Relaxed crystal structures

Nb3Fe3Be2B (P-62m), relaxed in r2SCAN:
{"group": "P-62m", "cell": {"a": 6.252, "c": 3.13}, "sites": [["Nb", "3f", 0.4015, 0, 0], ["Fe", "3g", 0.7614, 0, 0.5], ["Be", "2d", "1/3", "2/3", 0.5], ["B", "1a", 0, 0, 0]]}

NbMoFeB2 (Cmmm), relaxed in r2SCAN:
{"group": "Cmmm", "cell": {"a": 8.345, "b": 8.165, "c": 3.203}, "sites": [["Nb", "4h", 0.1819, 0, 0.5], ["Mo", "4j", 0, 0.3213, 0.5], ["Fe", "4e", 0.25, 0.25, 0], ["B", "4i", 0, 0.1115, 0], ["B", "4g", 0.3931, 0, 0]]}

Fe4Ir4B (P4/mmm), relaxed in r2SCAN:
{"group": "P4/mmm", "cell": {"a": 4.022, "c": 7.083}, "sites": [["B", "1a", 0, 0, 0], ["Fe", "2f", 0, 0.5, 0], ["Fe", "2e", 0, 0.5, 0.5], ["Ir", "2g", 0, 0, 0.2775], ["Ir", "2h", 0.5, 0.5, 0.2596]]}

Mn2Fe2Rh4B (P4/mmm), relaxed in r2SCAN:
{"group": "P4/mmm", "cell": {"a": 4.177, "c": 6.783}, "sites": [["B", "1a", 0, 0, 0], ["Fe", "2f", 0, 0.5, 0], ["Mn", "2e", 0, 0.5, 0.5], ["Rh", "2g", 0, 0, 0.2822], ["Rh", "2h", 0.5, 0.5, 0.2401]]}

Mn2Fe2Pt4B (P4/mmm), relaxed in r2SCAN:
{"group": "P4/mmm", "cell": {"a": 4.045, "c": 7.482}, "sites": [["B", "1a", 0, 0, 0], ["Fe", "2f", 0, 0.5, 0], ["Mn", "2e", 0, 0.5, 0.5], ["Pt", "2g", 0, 0, 0.2714], ["Pt", "2h", 0.5, 0.5, 0.2487]]}

MoTcFeB2 (Cmmm), relaxed in r2SCAN:
{"group": "Cmmm", "cell": {"a": 8.071, "b": 8.247, "c": 3.098}, "sites": [["Tc", "4h", 0.1753, 0, 0.5], ["Mo", "4j", 0, 0.3229, 0.5], ["Fe", "4e", 0.25, 0.25, 0], ["B", "4i", 0, 0.1117, 0], ["B", "4g", 0.3874, 0, 0]]}

MoTcFeB2 (Cmmm), relaxed in PBE:
{"group": "Cmmm", "cell": {"a": 8.014, "b": 8.205, "c": 3.128}, "sites": [["Tc", "4h", 0.1758, 0, 0.5], ["Mo", "4j", 0, 0.3233, 0.5], ["Fe", "4e", 0.25, 0.25, 0], ["B", "4i", 0, 0.1129, 0], ["B", "4g", 0.3858, 0, 0]]}
